Relaxed surfaces of PtGe (Pnma)

Miller indices refer to the conventional cell with roughly a = 5.7 Å, b = 3.7 Å, c = 6.1 Å. A slab's termination, or an adsorbate's site, needn't be the most stable one. Unless it was free, the lattice is the bulk crystal's, which may come from another functional.

A (011) slab with CO added as an adsorbate (CGe12OPt12), relaxed in HSE06+D4 with the first 14 atoms held:
26
Lattice="5.7771 0 0 0 7.162 0 0 0 22.7098" pbc="T T F"
Ge 1.813 0.829 5.854
Ge 1.076 4.41 5.854
Pt 0.042 2.269 6.943
Pt 2.847 5.85 6.943
Pt 2.821 2.972 7.088
Pt 0.067 6.553 7.088
Ge 3.946 0.832 7.748
Ge 4.719 4.413 7.748
Ge 1.153 2.612 9.101
Ge 1.736 6.193 9.101
Pt 0.069 0.568 10.149
Pt 2.958 1.088 10.061
Pt 2.819 4.149 10.149
Pt 5.708 4.669 10.061
Ge 4.676 2.635 11.01
Ge 3.99 6.214 11.13
Ge 1.237 0.891 12.28
Ge 1.941 4.502 12.421
Pt 5.769 5.91 12.906
Pt 3.092 2.356 12.959
Pt 0.118 3.022 13.124
Pt 3.005 6.62 13.459
Ge 4.993 0.9 14.207
Ge 4.178 4.344 14.307
C 2.331 6.762 15.263
O 1.956 6.829 16.328
